Relaxed surfaces of HfZrTe2O8 (P21)

Miller indices refer to the conventional cell with roughly a = 6.8 Å, b = 7.5 Å, c = 6.2 Å, beta = 106.5°. A slab's termination, or an adsorbate's site, needn't be the most stable one. Unless it was free, the lattice is the bulk crystal's, which may come from another functional.

A (100) slab (4 Hf, 32 O, 8 Te and 4 Zr atoms), relaxed in r2SCAN+rVV10:
48
Lattice="6.1927 0 0 0 7.5262 0 0 0 27.2855" pbc="T T F"
Te 5.151 3.246 7.644
Te 2.079 0.51 7.68
O 3.775 4.365 8.206
O 4.617 1.59 8.313
O 0.695 6.934 8.257
O 1.551 2.168 8.351
O 6.021 3.863 9.185
O 2.944 7.389 9.216
O 2.094 4.89 10.292
O 5.227 6.395 10.31
Zr 4.414 0.853 10.431
Hf 1.303 2.932 10.407
Zr 4.17 4.642 10.365
Hf 1.091 6.675 10.395
O 0.3 1.135 10.609
O 3.364 2.626 10.594
O 2.661 0.02 11.536
O 5.746 3.732 11.506
O 3.947 5.321 12.483
O 0.843 5.969 12.466
O 4.678 0.678 12.645
O 1.571 3.083 12.608
Te 0.22 4.371 13.245
Te 3.326 6.914 13.276
Te 0.181 0.608 14.04
Te 3.267 3.151 14.009
O 1.915 4.441 14.64
O 5.022 6.846 14.677
O 2.646 1.558 14.802
O 5.75 2.206 14.819
O 3.932 3.783 15.749
O 0.847 7.496 15.78
O 0.1 4.898 16.677
O 3.229 6.389 16.691
Zr 2.423 0.879 16.92
Hf 5.502 2.912 16.89
Zr 2.179 4.616 16.854
Hf 5.29 6.695 16.879
O 4.499 1.127 16.993
O 1.366 2.632 16.976
O 0.573 0.1 18.1
O 3.649 3.626 18.069
O 5.043 5.931 18.935
O 5.898 3.171 19.029
O 1.976 5.353 18.972
O 2.818 0.602 19.08
Te 4.514 4.273 19.605
Te 1.442 7.009 19.642

A (10-2) slab (8 Hf, 64 O, 16 Te and 8 Zr atoms), relaxed in r2SCAN+rVV10:
96
Lattice="7.5262 0 0 0 13.2036 0 0 0 27.7692" pbc="T T F"
Te 0.609 4.032 7.642
Te 3.167 10.78 7.562
O 3.628 12.601 7.619
O 0.214 5.879 7.653
O 1.474 11.041 8.266
O 2.292 4.282 8.372
O 4.83 5.896 8.593
O 6.463 12.505 8.635
O 3.177 8.229 9.033
O 0.582 1.631 9.068
O 6.924 3.92 9.109
O 4.316 10.58 9.063
Zr 2.985 6.1 9.332
Zr 6.574 6.126 9.438
Hf 0.759 12.712 9.365
Hf 4.712 12.749 9.448
O 5.237 1.511 9.825
O 6.048 8.123 9.78
O 1.114 6.13 10.32
O 2.667 12.755 10.291
Te 4.372 8.786 10.426
Te 6.909 2.177 10.476
O 3.632 4.712 10.707
O 0.194 11.306 10.727
Te 3.126 2.833 10.975
Te 0.633 9.404 10.982
O 7.516 0.42 11.147
O 3.804 7.03 11.117
O 6.364 5.463 11.412
O 4.935 12.062 11.382
O 1.496 3.498 11.688
O 2.268 10.046 11.705
Hf 0.815 5.535 12.289
Zr 2.922 12.148 12.276
O 3.089 1.2 12.369
O 4.435 3.255 12.374
O 0.653 7.775 12.363
O 6.835 9.831 12.356
Hf 4.582 5.524 12.453
Zr 6.692 12.104 12.471
O 5.931 0.878 13.083
O 5.343 7.459 13.095
O 2.631 5.551 13.281
O 1.138 12.127 13.318
O 7.466 4.1 13.603
O 3.841 10.707 13.59
Te 4.364 1.589 13.841
Te 6.911 8.171 13.849
Te 0.601 2.279 13.928
Te 3.148 8.901 13.92
O 0.077 6.365 14.179
O 3.703 12.972 14.166
O 4.901 4.945 14.451
O 6.394 11.521 14.489
O 2.168 2.991 14.686
O 1.58 9.613 14.674
Zr 2.929 4.967 15.298
Hf 0.819 11.548 15.316
O 0.672 0.613 15.395
O 6.853 2.668 15.4
O 3.072 7.241 15.413
O 4.416 9.297 15.406
Zr 6.686 4.924 15.493
Hf 4.578 11.537 15.48
O 5.259 0.37 16.081
O 6.031 7.026 16.064
O 1.172 5.01 16.387
O 2.601 11.609 16.357
O 3.753 3.448 16.623
O 0.041 10.042 16.652
Te 6.889 1.035 16.794
Te 4.396 7.668 16.787
O 3.957 5.766 17.042
O 7.395 12.36 17.062
Te 3.146 1.691 17.293
Te 0.609 8.286 17.344
O 4.877 10.942 17.449
O 6.43 4.317 17.479
O 1.474 2.357 17.944
O 2.285 8.949 17.99
Hf 0.949 4.323 18.321
Zr 2.811 10.945 18.332
Hf 4.522 4.359 18.404
Zr 6.748 10.972 18.437
O 4.345 2.237 18.701
O 0.553 6.492 18.706
O 6.94 8.843 18.736
O 3.161 13.152 18.66
O 2.7 4.567 19.134
O 1.067 11.175 19.177
O 6.055 12.789 19.397
O 5.237 6.031 19.503
O 3.977 11.193 20.116
Te 4.372 13.04 20.127
O 7.391 4.471 20.15
Te 6.93 6.291 20.207

A (20-1) slab (8 Hf, 64 O, 16 Te and 8 Zr atoms), relaxed in r2SCAN+rVV10 with the first 68 atoms held:
96
Lattice="7.5262 0 0 0 12.3095 0 0 0 32.3233" pbc="T T F"
O 1.564 3.619 11.792
O 3.807 5.2 11.858
O 4.435 2.915 12.027
Zr 6.677 6.968 12.082
Zr 2.913 7.132 12.052
O 0.672 11.185 12.106
O 0.044 8.9 12.275
O 5.327 10.481 12.341
Te 0.621 1.054 12.386
O 1.13 6.348 12.722
O 6.402 5.088 13.056
O 2.197 0.964 13.414
Te 6.906 10.394 13.364
O 7.504 2.548 13.483
O 6.85 0.261 13.636
Hf 4.591 4.359 13.724
Hf 0.828 4.481 13.678
O 3.087 8.58 13.767
O 3.741 6.293 13.919
O 5.96 7.877 13.988
Te 3.143 10.756 14.038
O 2.639 3.753 14.346
O 4.893 2.493 14.681
Te 4.384 7.786 15.016
O 1.564 10.669 15.061
O 3.807 12.25 15.127
Zr 2.913 1.872 15.321
O 4.435 9.965 15.296
Zr 6.677 1.709 15.351
O 0.672 5.926 15.375
O 0.044 3.641 15.544
O 5.327 5.222 15.61
Te 0.621 8.104 15.655
O 1.13 1.088 15.991
O 6.402 12.138 16.325
Te 6.906 5.134 16.633
O 2.197 8.014 16.683
O 7.504 9.598 16.752
O 6.85 7.311 16.905
Hf 0.828 11.531 16.947
O 3.087 3.32 17.036
Hf 4.591 11.409 16.993
O 3.741 1.033 17.188
O 5.96 2.617 17.257
Te 3.143 5.497 17.307
O 2.639 10.803 17.615
O 4.893 9.543 17.95
Te 4.384 2.527 18.285
O 1.564 5.409 18.33
O 3.807 6.99 18.396
O 0.672 0.666 18.644
O 4.435 4.705 18.565
Zr 6.677 8.759 18.62
Zr 2.913 8.922 18.59
O 0.044 10.691 18.813
Te 0.621 2.845 18.924
O 5.327 12.272 18.879
O 1.13 8.138 19.26
O 6.402 6.878 19.595
Te 6.906 12.184 19.902
O 2.197 2.754 19.952
O 7.504 4.338 20.022
O 6.85 2.051 20.174
Hf 0.828 6.271 20.216
Hf 4.591 6.15 20.262
O 3.087 10.37 20.305
O 3.741 8.083 20.457
O 5.96 9.667 20.526
O 3.841 9.861 8.612
Te 3.249 11.619 8.734
O 1.103 8.442 8.83
Te 1.008 6.614 8.914
O 1.47 11.379 9.298
O 6.465 9.719 9.9
O 2.407 6.251 10.079
O 7.143 6.484 10.157
Hf 0.829 9.806 10.412
O 3.994 11.739 10.426
Hf 4.658 9.644 10.605
Te 3.205 3.699 10.905
O 2.61 8.979 11.105
O 4.893 7.728 11.395
O 2.639 5.557 20.888
O 4.937 4.316 21.2
Te 4.322 9.585 21.418
Zr 2.878 3.618 21.694
O 3.563 1.495 21.841
Zr 6.695 3.447 21.9
O 0.383 6.729 22.134
O 5.116 6.99 22.214
O 1.069 3.567 22.412
O 6.07 1.835 23.009
Te 6.518 6.639 23.381
Te 4.284 1.582 23.544
O 6.417 4.814 23.518
O 3.707 3.345 23.692

A (10-1) slab (4 Hf, 32 O, 8 Te and 4 Zr atoms), relaxed in r2SCAN+rVV10 with the first 22 atoms held:
48
Lattice="7.5262 0 0 0 7.771 0 0 0 27.4934" pbc="T T F"
O 6.85 2.272 11.55
O 4.893 4.736 11.559
O 0.044 6.141 11.86
Te 6.906 0.183 12.219
Zr 2.913 4.443 12.401
Zr 6.677 4.307 12.497
Te 3.143 0.796 12.678
O 3.807 2.609 13.038
O 1.13 4.013 13.338
O 3.087 6.478 13.348
O 1.564 1.146 13.643
O 5.96 5.933 13.844
O 4.435 0.607 14.153
O 6.402 3.011 14.172
O 3.741 4.467 14.448
Te 4.384 6.283 14.815
Hf 0.828 2.722 14.991
Hf 4.591 2.631 15.084
Te 0.621 6.841 15.261
O 7.504 0.886 15.628
O 2.639 2.342 15.903
O 0.672 4.746 15.923
Te 3.213 6.669 7.436
O 1.44 6.355 7.937
O 4.003 5.18 8.216
O 3.672 7.716 8.913
O 6.401 6.256 9.232
Hf 0.73 6.136 9.854
Hf 4.635 6.144 10.045
Te 0.654 2.422 10.117
O 0.133 4.252 10.424
O 0.633 0.357 10.677
O 2.602 5.669 10.728
O 2.219 2.717 11.061
O 5.279 7.681 11.323
O 2.25 7.117 16.17
O 5.31 4.285 16.43
O 4.929 1.396 16.718
O 6.878 6.653 16.792
O 7.445 2.765 17.047
Zr 2.866 0.941 17.438
Te 6.88 4.588 17.362
Zr 6.76 0.898 17.649
O 1.105 0.688 18.271
O 4.049 7.387 18.727
O 3.388 2.156 19.173
O 6.084 1.279 19.592
Te 4.336 0.862 20.104

A (100) slab (6 Hf, 48 O, 12 Te and 6 Zr atoms), relaxed in r2SCAN+rVV10 with the first 30 atoms held:
72
Lattice="6.1927 0 0 0 7.5262 0 0 0 33.7836" pbc="T T F"
O 4.664 0.676 12.645
Te 0.224 4.383 13.261
Te 3.33 6.905 13.287
Te 0.176 0.62 14.025
Te 3.263 3.142 13.998
O 1.929 4.439 14.64
O 5.033 6.854 14.675
O 2.643 1.566 14.823
O 5.754 2.199 14.847
O 3.952 3.785 15.718
O 0.87 7.482 15.738
O 0.142 4.887 16.697
O 3.273 6.396 16.706
Zr 2.409 0.85 16.922
Hf 5.491 2.935 16.904
Zr 2.254 4.613 16.861
Hf 5.364 6.699 16.879
O 4.521 1.124 17.087
O 1.389 2.633 17.077
O 3.793 3.719 18.045
O 0.71 0.022 18.065
O 5.101 5.962 18.936
O 2.019 5.329 18.96
O 2.733 0.676 19.143
O 5.823 3.091 19.108
Te 4.486 4.383 19.759
Te 1.399 6.905 19.786
Te 4.438 0.62 20.523
Te 1.332 3.142 20.496
O 6.191 4.439 21.138
Te 2.071 0.51 7.685
Te 5.146 3.245 7.652
O 3.77 4.362 8.215
O 4.612 1.588 8.32
O 0.687 6.932 8.262
O 1.542 2.165 8.359
O 6.016 3.864 9.194
O 2.938 7.387 9.219
O 2.09 4.889 10.304
O 5.223 6.392 10.318
Zr 4.405 0.849 10.435
Hf 1.295 2.931 10.417
Zr 4.167 4.639 10.374
Hf 1.087 6.675 10.4
O 0.292 1.133 10.617
O 3.358 2.623 10.601
O 2.657 0.01 11.542
O 5.744 3.736 11.518
O 3.95 5.313 12.497
O 0.843 5.977 12.477
O 1.563 3.081 12.617
O 3.099 6.844 21.167
O 0.713 1.55 21.287
O 3.819 2.214 21.307
O 2.005 3.773 22.242
O 5.111 7.499 22.265
O 4.37 4.896 23.167
O 1.305 6.386 23.183
Zr 0.257 4.612 23.348
Zr 0.495 0.875 23.41
Hf 3.576 2.912 23.384
Hf 3.367 6.695 23.367
O 2.572 1.126 23.479
O 5.632 2.629 23.465
O 4.84 0.1 24.59
O 1.725 3.624 24.564
O 3.121 5.928 25.424
O 3.975 3.169 25.522
O 0.051 5.351 25.464
O 0.893 0.599 25.568
Te 2.592 4.273 26.099
Te 5.709 7.008 26.131
